Relaxed structures from a DFT study of Au on W's site in free-standing monolayer 2H-WSe2

They can include metastable forms and reference structures, such as a clean host or a free molecule. Learned potentials proposed many of the starting structures, and made any amorphous part.

A slab (AuSe72W35, charge -1), relaxed in HSE06:
108
Lattice="19.7233 0 0 -9.8616 17.0809 0 0 0 19" pbc="T T F"
Se -7.983 16.03 7.728
Se 9.859 7.58 7.849
Se -4.903 10.41 7.841
Se 4.911 10.419 7.843
Se 8.206 10.416 7.829
Se 11.518 10.414 7.828
Se -6.479 13.207 7.778
Se 6.496 13.224 7.782
Se -3.244 13.263 7.841
Se 0.006 13.278 7.846
Se 3.26 13.274 7.845
Se 9.862 13.257 7.809
Se -4.835 16.095 7.782
Se 4.867 16.118 7.802
Se 8.02 16.07 7.752
Se 3.239 1.932 7.899
Se 6.567 1.902 7.86
Se 9.858 1.901 7.856
Se 13.142 1.907 7.864
Se 16.437 1.954 7.878
Se 4.921 4.75 7.866
Se 8.211 4.741 7.86
Se 11.503 4.743 7.859
Se -1.645 4.774 7.89
Se 1.636 4.789 7.877
Se 14.79 4.76 7.87
Se -3.279 7.597 7.859
Se -0.002 7.6 7.874
Se 3.28 7.6 7.862
Se 6.566 7.581 7.851
Se 13.153 7.583 7.853
Se -1.629 10.431 7.852
Se 1.637 10.434 7.852
Se -1.62 16.13 7.851
Se 1.632 16.133 7.85
Se -0.009 1.906 8.006
Au 9.887 16.441 9.318
W -8.09 14.122 9.432
W 8.105 14.145 9.436
W 9.866 0.002 9.517
W 16.282 0.038 9.489
W 8.215 2.842 9.519
W 11.493 2.848 9.521
W 4.929 2.855 9.526
W 14.778 2.866 9.531
W -3.294 5.73 9.537
W 3.289 5.724 9.535
W 6.57 5.695 9.521
W 9.858 5.691 9.517
W 13.14 5.699 9.523
W -4.927 8.537 9.517
W 4.929 8.541 9.516
W 8.212 8.534 9.504
W 11.507 8.535 9.504
W -1.645 8.554 9.529
W 1.643 8.556 9.528
W -6.547 11.365 9.49
W -3.271 11.374 9.509
W 0.005 11.389 9.518
W 3.278 11.38 9.51
W 6.555 11.376 9.491
W 9.863 11.367 9.472
W -4.896 14.211 9.485
W -1.623 14.229 9.51
W 1.632 14.235 9.512
W 4.915 14.221 9.489
W -6.392 17.052 9.474
W -3.269 17.063 9.511
W 3.272 17.066 9.514
W 18.036 2.918 9.583
W 1.614 2.953 9.581
W 0.003 5.728 9.555
Se -8.127 16.11 11.044
Se 8.162 16.153 11.035
Se 8.222 10.442 11.148
Se 11.503 10.441 11.148
Se 9.865 13.297 11.079
Se 3.271 1.882 11.158
Se 6.573 1.889 11.177
Se 9.856 1.897 11.183
Se 13.133 1.894 11.179
Se 16.404 1.908 11.195
Se 4.932 4.749 11.189
Se 8.215 4.743 11.178
Se 11.497 4.746 11.182
Se -1.666 4.81 11.226
Se 1.659 4.825 11.235
Se 14.779 4.763 11.192
Se -3.293 7.615 11.196
Se -0.001 7.626 11.201
Se 3.293 7.616 11.191
Se 6.577 7.595 11.177
Se 9.859 7.595 11.168
Se 13.142 7.598 11.177
Se -4.922 10.432 11.17
Se -1.637 10.448 11.185
Se 1.645 10.45 11.186
Se 4.929 10.438 11.17
Se -6.527 13.248 11.162
Se -3.267 13.272 11.162
Se 0.005 13.284 11.181
Se 3.28 13.282 11.162
Se 6.544 13.263 11.166
Se -4.87 16.085 11.197
Se -1.629 16.126 11.176
Se 1.637 16.128 11.18
Se 4.891 16.104 11.19
Se -0.008 2.051 11.272

A slab (AuSe72W35, charge -2, net moment 1 μB), relaxed in r2SCAN+rVV10:
108
Lattice="19.7951 0 0 -9.8975 17.143 0 0 0 19" pbc="T T F"
Se 9.902 1.903 7.847
Se -1.647 4.833 7.838
Se -3.294 7.637 7.847
Se 3.292 7.633 7.845
Se 6.593 7.61 7.848
Se 9.9 7.608 7.847
Se 13.205 7.607 7.846
Se -4.933 10.462 7.841
Se -1.645 10.48 7.842
Se 1.635 10.477 7.843
Se 4.924 10.453 7.84
Se 8.235 10.454 7.84
Se 11.558 10.455 7.841
Se -6.535 13.282 7.793
Se -3.28 13.324 7.847
Se -0.007 13.331 7.839
Se 3.264 13.313 7.845
Se 6.517 13.264 7.791
Se 9.896 13.293 7.836
Se -8.1 16.142 7.803
Se 4.87 16.146 7.784
Se 8.064 16.102 7.788
Se -4.903 16.167 7.801
Se -1.645 16.191 7.847
Se 1.633 16.188 7.847
Se 3.291 1.937 7.866
Se 6.599 1.907 7.855
Se 13.211 1.902 7.851
Se 16.553 1.911 7.891
Se 0.007 1.974 7.931
Se 1.653 4.815 7.853
Se 4.947 4.773 7.855
Se 8.249 4.756 7.851
Se 11.555 4.754 7.853
Se 14.861 4.761 7.852
Se 0.001 7.645 7.853
Au 9.873 16.428 9.429
W 3.45 0.023 9.501
W 9.894 0.001 9.513
W 11.553 2.846 9.513
W 1.68 2.947 9.537
W 4.95 2.87 9.518
W 8.257 2.852 9.514
W 14.859 2.86 9.515
W -1.605 2.988 9.535
W 6.601 5.713 9.515
W 9.901 5.707 9.512
W 13.207 5.709 9.514
W -3.296 5.752 9.519
W -0.004 5.761 9.527
W 3.3 5.756 9.52
W -4.945 8.571 9.512
W -1.648 8.593 9.517
W 1.649 8.59 9.518
W 4.941 8.567 9.513
W 8.244 8.558 9.507
W 11.555 8.556 9.507
W -6.57 11.422 9.502
W -3.29 11.419 9.51
W -0.005 11.435 9.513
W 3.281 11.412 9.509
W 6.56 11.41 9.501
W 9.896 11.404 9.494
W 8.131 14.13 9.475
W -8.146 14.153 9.477
W -4.938 14.274 9.501
W -1.639 14.285 9.511
W 1.629 14.28 9.51
W 4.918 14.264 9.499
W -3.299 17.124 9.511
W 3.293 17.121 9.509
W 6.422 17.094 9.493
Se 16.541 1.891 11.137
Se 9.895 13.31 11.127
Se 8.125 16.138 11.122
Se -8.161 16.18 11.11
Se 3.303 1.919 11.174
Se 6.603 1.902 11.174
Se 9.903 1.902 11.18
Se 13.209 1.897 11.173
Se 0.006 2.03 11.196
Se -1.656 4.845 11.215
Se 1.661 4.828 11.203
Se 4.951 4.774 11.182
Se 8.252 4.757 11.176
Se 11.554 4.754 11.174
Se 14.856 4.76 11.18
Se -3.3 7.643 11.185
Se 3.297 7.64 11.189
Se 6.598 7.616 11.176
Se 9.9 7.614 11.171
Se 13.201 7.612 11.176
Se 0.001 7.654 11.189
Se -4.941 10.47 11.176
Se -1.648 10.487 11.185
Se 1.639 10.484 11.184
Se 4.933 10.462 11.177
Se 8.241 10.465 11.162
Se 11.551 10.466 11.161
Se -6.556 13.298 11.194
Se -3.289 13.327 11.167
Se -0.006 13.334 11.183
Se 3.275 13.317 11.168
Se 6.538 13.283 11.193
Se 4.885 16.143 11.216
Se -4.912 16.161 11.206
Se -1.647 16.189 11.177
Se 1.637 16.186 11.174

A slab (AuSe72W35, charge -2, net moment 1 μB), relaxed in r2SCAN+rVV10:
108
Lattice="19.7951 0 0 -9.8975 17.143 0 0 0 19" pbc="T T F"
Se 8.141 16.148 7.645
Se -6.511 13.284 7.75
Se 6.56 13.299 7.705
Se 4.913 16.194 7.729
Se 6.563 1.899 7.826
Se 9.877 1.904 7.788
Se 13.179 1.91 7.776
Se 16.483 1.953 7.782
Se 4.921 4.734 7.83
Se -1.643 4.806 7.795
Se 1.637 4.771 7.838
Se 8.227 4.751 7.797
Se 11.536 4.761 7.779
Se 14.843 4.777 7.787
Se -3.295 7.631 7.776
Se 0.001 7.622 7.806
Se 3.29 7.61 7.798
Se 6.583 7.599 7.782
Se 9.891 7.61 7.773
Se 13.196 7.616 7.771
Se -4.927 10.462 7.772
Se -1.638 10.475 7.776
Se 1.645 10.471 7.773
Se 4.934 10.46 7.761
Se 8.239 10.459 7.755
Se 11.564 10.466 7.767
Se -3.276 13.325 7.796
Se 0.001 13.329 7.774
Se 3.282 13.326 7.755
Se 9.918 13.319 7.752
Se -4.933 16.174 7.82
Se -1.648 16.188 7.795
Se 1.638 16.19 7.768
Se 3.234 1.871 7.929
Se -8.191 16.06 7.902
Se -0.078 1.897 8.019
W 8.202 14.241 9.343
W 16.439 0.033 9.368
W 11.531 2.858 9.443
W 14.825 2.862 9.445
W 9.889 5.712 9.444
W 13.185 5.721 9.441
W -4.947 8.568 9.438
W 4.945 8.574 9.445
W 8.239 8.563 9.431
W 11.547 8.566 9.432
W -6.563 11.415 9.439
W -3.281 11.412 9.447
W 0.007 11.429 9.443
W 3.294 11.426 9.428
W 6.578 11.425 9.412
W 9.892 11.416 9.411
W 1.648 14.284 9.432
W 4.946 14.28 9.393
W 0.005 17.138 9.449
W 3.285 17.13 9.429
W 4.936 2.849 9.517
W 8.237 2.85 9.465
W 18.015 2.998 9.534
W -0.008 5.744 9.5
W 3.289 5.734 9.49
W 6.585 5.71 9.465
W -3.294 5.752 9.453
W -1.655 8.587 9.452
W 1.651 8.588 9.457
W 11.65 14.099 9.451
W -4.915 14.258 9.477
W -1.627 14.277 9.454
W -3.277 17.124 9.482
W 1.614 2.977 9.585
W -6.491 17.054 9.569
Au 0.565 0.282 9.763
Se 8.356 16.239 10.898
Se 9.855 13.33 11.046
Se 6.611 1.895 11.149
Se 9.899 1.9 11.116
Se 13.178 1.898 11.101
Se 16.433 1.872 11.113
Se 8.248 4.764 11.119
Se 11.54 4.763 11.106
Se 14.831 4.773 11.105
Se -3.31 7.644 11.117
Se 6.598 7.629 11.11
Se 9.892 7.624 11.097
Se 13.189 7.622 11.101
Se -0.005 7.666 11.131
Se 3.305 7.655 11.129
Se -4.935 10.456 11.108
Se -1.636 10.482 11.117
Se 1.659 10.495 11.111
Se 4.951 10.49 11.094
Se 8.24 10.479 11.079
Se 11.539 10.472 11.089
Se -3.258 13.303 11.123
Se 0.023 13.328 11.111
Se 3.314 13.34 11.08
Se 6.598 13.344 11.062
Se -1.612 16.175 11.128
Se 1.662 16.182 11.105
Se 4.965 16.181 11.067
Se 3.293 1.896 11.195
Se 4.948 4.775 11.152
Se -1.693 4.869 11.194
Se 1.653 4.867 11.21
Se -6.529 13.257 11.17
Se -4.837 16.134 11.192
Se -8.034 15.98 11.278
Se -0.102 2.226 11.355

A slab (AuSe72W35, charge -2, net moment 3 μB), relaxed in r2SCAN+rVV10:
108
Lattice="19.7951 0 0 -9.8975 17.143 0 0 0 19" pbc="T T F"
Se 6.568 13.29 7.742
Se 8.138 16.109 7.678
Se 4.882 16.165 7.725
Se 6.573 1.901 7.833
Se 9.888 1.902 7.798
Se 13.202 1.903 7.781
Se 16.552 1.903 7.822
Se 4.932 4.745 7.832
Se 8.236 4.749 7.807
Se 1.654 4.814 7.831
Se 11.547 4.753 7.791
Se 14.857 4.762 7.787
Se -1.645 4.86 7.779
Se -3.298 7.646 7.787
Se 3.299 7.631 7.804
Se 6.59 7.601 7.798
Se 9.896 7.603 7.786
Se 13.201 7.609 7.782
Se 0.006 7.653 7.806
Se -4.936 10.472 7.782
Se -1.646 10.489 7.787
Se 1.644 10.484 7.786
Se 4.937 10.463 7.775
Se 8.239 10.451 7.776
Se 11.559 10.455 7.784
Se -6.553 13.304 7.782
Se -3.292 13.334 7.806
Se -0.007 13.336 7.785
Se 3.278 13.319 7.769
Se 9.921 13.29 7.766
Se -4.94 16.181 7.826
Se -1.657 16.191 7.805
Se 1.63 16.187 7.783
Se 3.252 1.884 7.913
Se -0.039 2.061 7.875
Se -8.226 16.096 7.901
W 14.851 2.852 9.444
W 13.204 5.709 9.449
W -4.951 8.576 9.449
W 8.246 8.556 9.449
W 11.551 8.553 9.447
W 3.295 11.426 9.445
W 6.576 11.412 9.435
W 9.892 11.401 9.437
W 8.241 14.207 9.377
W 1.643 14.28 9.446
W 4.929 14.279 9.414
W 3.286 17.129 9.438
W 6.536 17.05 9.378
W 8.247 2.848 9.475
W 11.55 2.847 9.452
W 4.942 2.856 9.515
W -1.682 3.053 9.505
W 6.592 5.709 9.475
W 9.897 5.705 9.456
W -3.302 5.757 9.459
W -0.006 5.778 9.493
W 3.303 5.756 9.493
W -1.651 8.601 9.46
W 1.654 8.601 9.467
W 4.949 8.581 9.46
W -6.571 11.411 9.453
W -3.291 11.421 9.458
W 0 11.439 9.455
W 11.592 14.123 9.484
W -4.931 14.268 9.486
W -1.638 14.282 9.465
W -3.287 17.128 9.49
W 0 17.14 9.46
W 1.645 3.002 9.56
W -6.522 17.069 9.552
Au 0.527 0.364 9.716
Se 8.308 16.205 10.938
Se 16.519 1.845 11.063
Se 9.91 1.9 11.127
Se 13.209 1.894 11.108
Se 8.254 4.76 11.13
Se 11.554 4.754 11.113
Se 14.848 4.753 11.114
Se 6.601 7.624 11.124
Se 9.899 7.612 11.114
Se 13.198 7.61 11.113
Se -3.311 7.653 11.122
Se -0.001 7.683 11.14
Se 3.309 7.665 11.141
Se -4.94 10.463 11.122
Se -1.644 10.493 11.128
Se 1.653 10.502 11.124
Se 4.948 10.488 11.117
Se 8.238 10.464 11.102
Se 11.546 10.457 11.106
Se -3.275 13.314 11.133
Se 0.012 13.335 11.125
Se 3.305 13.334 11.1
Se 6.596 13.334 11.078
Se 9.858 13.295 11.097
Se -1.626 16.181 11.138
Se 1.655 16.183 11.113
Se 4.936 16.165 11.1
Se 3.293 1.902 11.181
Se 6.61 1.899 11.155
Se 4.952 4.777 11.158
Se -1.681 4.897 11.19
Se 1.663 4.888 11.197
Se -6.552 13.263 11.167
Se -4.876 16.149 11.191
Se -0.062 2.24 11.322
Se -8.078 15.985 11.281

A slab (AuSe72W35, charge -2, net moment 1 μB), relaxed in r2SCAN+rVV10:
108
Lattice="19.7951 0 0 -9.8975 17.143 0 0 0 19" pbc="T T F"
Se -7.951 16.102 7.676
Se 7.953 16.101 7.681
Se 8.235 10.465 7.836
Se 11.56 10.465 7.836
Se -6.508 13.271 7.794
Se 6.507 13.27 7.796
Se 9.897 13.336 7.807
Se -4.844 16.169 7.812
Se 4.846 16.169 7.815
Se 3.275 1.942 7.913
Se 6.601 1.913 7.885
Se 9.898 1.909 7.882
Se 13.197 1.913 7.887
Se 16.523 1.939 7.92
Se -1.64 4.776 7.912
Se 1.64 4.776 7.91
Se 4.943 4.77 7.89
Se 8.246 4.761 7.881
Se 11.551 4.761 7.882
Se 14.854 4.768 7.892
Se -3.288 7.617 7.882
Se 0 7.614 7.898
Se 3.288 7.618 7.881
Se 6.591 7.612 7.869
Se 9.898 7.613 7.863
Se 13.205 7.611 7.87
Se -4.919 10.452 7.854
Se -1.636 10.463 7.871
Se 1.636 10.464 7.871
Se 4.919 10.452 7.854
Se -3.257 13.313 7.858
Se 0 13.323 7.867
Se 3.257 13.314 7.859
Se -1.626 16.189 7.873
Se 1.627 16.189 7.874
Se -0.001 1.826 8.081
Au 9.895 16.495 9.26
W -8.13 14.235 9.428
W 8.129 14.233 9.43
W 9.898 0.001 9.546
W 8.253 2.858 9.547
W 11.543 2.858 9.548
W 6.599 5.72 9.545
W 9.898 5.718 9.538
W 13.197 5.72 9.546
W -4.943 8.571 9.536
W 4.943 8.571 9.535
W 8.246 8.576 9.519
W 11.55 8.576 9.519
W -6.571 11.414 9.501
W -3.284 11.416 9.528
W 0 11.426 9.54
W 3.284 11.416 9.529
W 6.571 11.414 9.502
W 9.898 11.432 9.475
W -4.912 14.27 9.502
W -1.632 14.28 9.535
W 1.632 14.279 9.536
W 4.911 14.269 9.504
W -6.423 17.136 9.495
W -3.27 17.127 9.538
W 3.27 17.127 9.54
W 6.422 17.132 9.503
W -1.653 2.932 9.626
W 1.657 2.93 9.623
W 4.955 2.869 9.554
W 14.842 2.868 9.558
W -3.297 5.74 9.562
W 0 5.736 9.586
W 3.298 5.741 9.56
W -1.648 8.58 9.552
W 1.649 8.58 9.552
Se 9.898 13.383 11.073
Se -8.138 16.183 11.093
Se 8.131 16.178 11.1
Se 3.313 1.881 11.202
Se 6.607 1.901 11.209
Se 9.897 1.907 11.213
Se 13.188 1.9 11.211
Se 16.485 1.882 11.206
Se 4.956 4.772 11.218
Se 8.251 4.768 11.206
Se 11.544 4.769 11.207
Se 14.84 4.772 11.22
Se -3.305 7.641 11.218
Se 0 7.647 11.229
Se 3.306 7.64 11.218
Se 6.606 7.632 11.197
Se 9.898 7.636 11.187
Se 13.19 7.633 11.197
Se -4.946 10.478 11.19
Se -1.648 10.483 11.21
Se 1.648 10.482 11.21
Se 4.946 10.477 11.19
Se 8.257 10.499 11.159
Se 11.539 10.5 11.159
Se -6.574 13.319 11.162
Se -3.287 13.322 11.187
Se 0 13.327 11.208
Se 3.286 13.32 11.188
Se 6.573 13.317 11.164
Se -4.891 16.152 11.212
Se -1.636 16.181 11.209
Se 1.635 16.181 11.21
Se 4.886 16.15 11.216
Se 0.002 2.038 11.324
Se -1.667 4.826 11.268
Se 1.668 4.825 11.266

A slab (AuSe72W35, charge -2, net moment 1 μB), relaxed in HSE06:
108
Lattice="19.7233 0 0 -9.8616 17.0809 0 0 0 19" pbc="T T F"
Se 3.302 1.932 7.841
Se 6.584 1.898 7.845
Se 9.87 1.896 7.837
Se 13.166 1.89 7.843
Se 8.225 4.741 7.84
Se 11.516 4.736 7.844
Se 14.808 4.739 7.84
Se -1.644 4.831 7.812
Se 1.654 4.802 7.834
Se 4.936 4.762 7.841
Se -3.286 7.613 7.837
Se 0.002 7.623 7.835
Se 3.283 7.609 7.83
Se 6.574 7.586 7.839
Se 9.866 7.583 7.841
Se 13.156 7.581 7.838
Se -4.921 10.429 7.835
Se -1.644 10.446 7.832
Se 1.628 10.441 7.833
Se 4.906 10.416 7.833
Se 8.207 10.421 7.842
Se 11.513 10.422 7.843
Se -6.525 13.245 7.804
Se 6.495 13.218 7.804
Se -3.277 13.279 7.843
Se -0.011 13.282 7.831
Se 3.251 13.262 7.84
Se 8.054 16.047 7.839
Se -4.896 16.113 7.807
Se -1.642 16.131 7.836
Se 1.623 16.126 7.84
Se 4.846 16.078 7.785
Se 16.506 1.888 7.893
Se 0.013 2.016 7.866
Se 9.859 13.25 7.859
Se -8.114 16.116 7.859
W 3.43 0.044 9.5
W 9.854 0 9.5
W 8.233 2.844 9.5
W 11.515 2.834 9.5
W 14.809 2.846 9.501
W 1.703 2.931 9.501
W 4.941 2.864 9.5
W -1.578 2.996 9.502
W -3.285 5.73 9.501
W -0.007 5.744 9.501
W 3.291 5.739 9.501
W 6.583 5.695 9.5
W 9.868 5.686 9.5
W 13.162 5.687 9.5
W -4.929 8.542 9.5
W 4.922 8.534 9.5
W 8.216 8.527 9.5
W 11.515 8.524 9.5
W -1.642 8.563 9.5
W 1.644 8.558 9.5
W -6.547 11.38 9.5
W -3.281 11.379 9.5
W -0.009 11.393 9.5
W 3.266 11.368 9.5
W 6.531 11.362 9.5
W 9.859 11.36 9.5
W -8.122 14.106 9.499
W 8.098 14.068 9.5
W -4.923 14.224 9.499
W -1.636 14.235 9.5
W 1.619 14.225 9.5
W 4.889 14.206 9.5
Au 9.82 16.379 9.499
W 6.388 17.006 9.5
W -3.283 17.062 9.5
W 3.273 17.056 9.5
Se 16.505 1.887 11.109
Se 0.013 2.016 11.137
Se 9.859 13.25 11.14
Se -8.114 16.116 11.139
Se 3.303 1.931 11.159
Se 6.584 1.898 11.155
Se 9.87 1.896 11.163
Se 13.166 1.889 11.157
Se 8.225 4.741 11.16
Se 11.516 4.736 11.157
Se 14.807 4.74 11.161
Se -1.644 4.832 11.19
Se 1.655 4.803 11.168
Se 4.936 4.762 11.16
Se -3.286 7.614 11.164
Se 0.002 7.624 11.166
Se 3.284 7.609 11.17
Se 6.574 7.587 11.161
Se 9.866 7.583 11.159
Se 13.156 7.581 11.162
Se -4.921 10.429 11.164
Se -1.644 10.446 11.168
Se 1.628 10.442 11.167
Se 4.906 10.416 11.166
Se 8.207 10.421 11.157
Se 11.513 10.422 11.156
Se -6.525 13.245 11.195
Se 6.495 13.218 11.195
Se -3.277 13.28 11.156
Se -0.011 13.282 11.168
Se 3.251 13.262 11.16
Se 8.054 16.046 11.161
Se -4.896 16.112 11.192
Se -1.642 16.131 11.163
Se 1.622 16.125 11.16
Se 4.846 16.078 11.215

A slab (AuSe72W35, charge -2, net moment 1 μB), relaxed in HSE06:
108
Lattice="19.7233 0 0 -9.8616 17.0809 0 0 0 19" pbc="T T F"
Se 8.117 16.095 7.645
Se 6.544 13.256 7.707
Se 4.902 16.14 7.731
Se 6.536 1.891 7.826
Se 9.839 1.897 7.787
Se 13.128 1.903 7.776
Se 16.418 1.953 7.783
Se 4.901 4.714 7.831
Se 8.195 4.732 7.796
Se 11.492 4.744 7.777
Se -1.64 4.791 7.798
Se 1.631 4.754 7.841
Se 14.787 4.763 7.785
Se -3.281 7.606 7.772
Se 0.003 7.595 7.804
Se 3.279 7.583 7.797
Se 6.558 7.57 7.781
Se 9.854 7.581 7.771
Se 13.147 7.588 7.768
Se -4.905 10.423 7.768
Se -1.629 10.438 7.774
Se 1.643 10.434 7.772
Se 4.919 10.424 7.76
Se 8.208 10.419 7.754
Se 11.524 10.426 7.765
Se -6.488 13.233 7.751
Se -3.262 13.277 7.792
Se 0.005 13.282 7.772
Se 3.276 13.281 7.755
Se 9.887 13.263 7.752
Se -4.913 16.115 7.819
Se -1.641 16.129 7.794
Se 1.635 16.133 7.767
Se 3.213 1.862 7.936
Se -8.147 16.001 7.887
Se -0.08 1.891 8.03
W 8.185 14.185 9.341
W 16.382 0.043 9.367
W 11.486 2.849 9.438
W 14.765 2.856 9.441
W -3.286 5.738 9.448
W 9.852 5.69 9.439
W 13.135 5.701 9.435
W -4.928 8.538 9.432
W 4.928 8.544 9.441
W 8.208 8.53 9.426
W 11.504 8.533 9.426
W -1.647 8.558 9.446
W -6.534 11.366 9.433
W -3.267 11.371 9.44
W 0.01 11.389 9.437
W 3.286 11.386 9.424
W 6.557 11.385 9.408
W 9.857 11.368 9.407
W 11.605 14.046 9.449
W -1.619 14.225 9.449
W 1.644 14.234 9.427
W 4.933 14.233 9.39
W 0.006 17.077 9.444
W 3.273 17.069 9.425
W 4.916 2.836 9.515
W 8.205 2.838 9.461
W 17.942 2.989 9.532
W -0.006 5.728 9.497
W 3.279 5.715 9.487
W 6.56 5.688 9.461
W 1.646 8.558 9.453
W -4.892 14.205 9.471
W -3.263 17.063 9.478
W 1.596 2.965 9.586
W -6.475 16.981 9.564
Au 0.551 0.273 9.776
Se 8.335 16.191 10.893
Se 9.821 13.271 11.042
Se 6.586 1.887 11.142
Se 9.862 1.893 11.108
Se 13.126 1.892 11.093
Se 16.364 1.871 11.108
Se 8.217 4.746 11.111
Se 11.497 4.747 11.097
Se 4.929 4.757 11.146
Se 14.775 4.761 11.097
Se -3.298 7.621 11.108
Se -0.005 7.642 11.124
Se 3.294 7.63 11.122
Se 6.574 7.601 11.103
Se 9.856 7.595 11.088
Se 13.141 7.595 11.092
Se -4.912 10.416 11.099
Se -1.628 10.446 11.107
Se 8.21 10.438 11.071
Se 11.5 10.431 11.079
Se 1.656 10.459 11.103
Se 4.935 10.454 11.087
Se -3.243 13.254 11.114
Se 0.026 13.281 11.102
Se 3.306 13.294 11.072
Se 6.58 13.298 11.055
Se -1.604 16.116 11.119
Se 1.657 16.124 11.097
Se 4.95 16.127 11.06
Se 3.276 1.884 11.186
Se -1.692 4.859 11.184
Se 1.647 4.855 11.203
Se -6.501 13.201 11.158
Se -4.816 16.072 11.182
Se -8 15.909 11.26
Se -0.107 2.238 11.355

A slab (AuSe72W35, charge -2, net moment 3 μB), relaxed in HSE06:
108
Lattice="19.7233 0 0 -9.8616 17.0809 0 0 0 19" pbc="T T F"
Se 6.546 13.241 7.749
Se 8.105 16.043 7.686
Se 4.864 16.103 7.729
Se 6.549 1.893 7.834
Se 9.852 1.894 7.8
Se 13.156 1.895 7.785
Se 16.496 1.891 7.834
Se 4.914 4.728 7.834
Se 8.206 4.73 7.809
Se 11.506 4.734 7.794
Se 14.805 4.743 7.791
Se -1.64 4.848 7.782
Se 1.647 4.801 7.833
Se -3.287 7.62 7.789
Se 0.006 7.628 7.806
Se 3.288 7.604 7.806
Se 6.565 7.572 7.799
Se 9.86 7.572 7.788
Se 13.153 7.579 7.784
Se -4.918 10.434 7.783
Se 1.638 10.447 7.788
Se 4.919 10.425 7.777
Se 8.208 10.409 7.78
Se 11.519 10.414 7.787
Se -1.64 10.453 7.788
Se 9.885 13.233 7.769
Se -6.534 13.255 7.787
Se -3.282 13.286 7.807
Se -0.007 13.288 7.787
Se 3.267 13.271 7.772
Se -4.923 16.122 7.828
Se -1.651 16.132 7.807
Se 1.624 16.128 7.786
Se 3.239 1.877 7.916
Se -0.037 2.062 7.879
Se -8.201 16.04 7.908
W 14.797 2.842 9.446
W 13.156 5.687 9.448
W -4.933 8.546 9.447
W 8.215 8.52 9.448
W 11.509 8.518 9.445
W 3.283 11.384 9.444
W 6.551 11.366 9.435
W 9.856 11.353 9.437
W 8.218 14.143 9.382
W 1.637 14.228 9.445
W 4.909 14.226 9.416
W 6.507 16.98 9.385
W 3.273 17.066 9.439
W 4.925 2.846 9.513
W 8.218 2.837 9.473
W 11.509 2.836 9.452
W -1.67 3.052 9.507
W -3.291 5.741 9.459
W 3.292 5.737 9.49
W 6.569 5.687 9.473
W 9.862 5.683 9.455
W -0.006 5.763 9.491
W 4.931 8.549 9.458
W -1.646 8.572 9.458
W 1.648 8.571 9.465
W -6.545 11.366 9.451
W -3.28 11.38 9.456
W 0 11.398 9.453
W 11.543 14.068 9.484
W -4.913 14.217 9.484
W -1.633 14.23 9.463
W -3.275 17.066 9.488
W -0.001 17.077 9.459
W 1.642 2.998 9.558
W -6.5 17.005 9.55
Au 0.503 0.358 9.719
Se 8.265 16.135 10.947
Se 16.461 1.835 11.058
Se 6.586 1.892 11.149
Se 9.874 1.892 11.122
Se 13.161 1.886 11.105
Se 8.224 4.741 11.125
Se 11.513 4.735 11.108
Se 14.796 4.737 11.11
Se -3.299 7.629 11.118
Se 3.297 7.638 11.136
Se 6.576 7.594 11.119
Se 9.864 7.582 11.11
Se 13.151 7.581 11.108
Se -0.001 7.659 11.136
Se -4.922 10.425 11.117
Se 4.929 10.448 11.113
Se 8.207 10.42 11.098
Se 11.506 10.415 11.101
Se -1.639 10.456 11.122
Se 1.647 10.465 11.119
Se 9.822 13.235 11.097
Se -3.264 13.266 11.127
Se 0.011 13.287 11.12
Se 3.291 13.284 11.097
Se 6.571 13.281 11.075
Se -1.621 16.121 11.133
Se 1.647 16.123 11.109
Se 4.913 16.102 11.101
Se 3.281 1.894 11.173
Se 4.933 4.76 11.152
Se -1.676 4.889 11.187
Se 1.657 4.877 11.192
Se -6.53 13.212 11.159
Se -4.859 16.09 11.185
Se -0.059 2.242 11.314
Se -8.052 15.925 11.269
